Relaxed crystal structures

Sr3SiO5 (P4/ncc), no spin, relaxed in r2SCAN+rVV10:
{"group": "P4/ncc", "origin": 1, "cell": {"a": 6.883, "c": 10.782}, "sites": [["Sr", "4c", 0, 0.5, 0.9939], ["Sr", "8f", 0.1849, 0.1849, 0.25], ["Si", "4b", 0, 0, 0], ["O", "4c", 0, 0.5, 0.2247], ["O", "16g", 0.1067, 0.155, 0.9078]]}

Ba3Ca2Si2N6 (C2/c), relaxed in r2SCAN+rVV10:
{"group": "C2/c", "cell": {"a": 10.034, "b": 6.798, "c": 13.241, "beta": 101.62}, "sites": [["Ba", "4e", 0, 0.0978, 0.25], ["Ba", "8f", 0.0607, 0.2366, 0.9934], ["Ca", "8f", 0.1523, 0.4384, 0.7172], ["Si", "8f", 0.2209, 0.3523, 0.4206], ["N", "8f", 0.0635, 0.4551, 0.3705], ["N", "8f", 0.1664, 0.1008, 0.6606], ["N", "8f", 0.213, 0.0903, 0.4453]]}
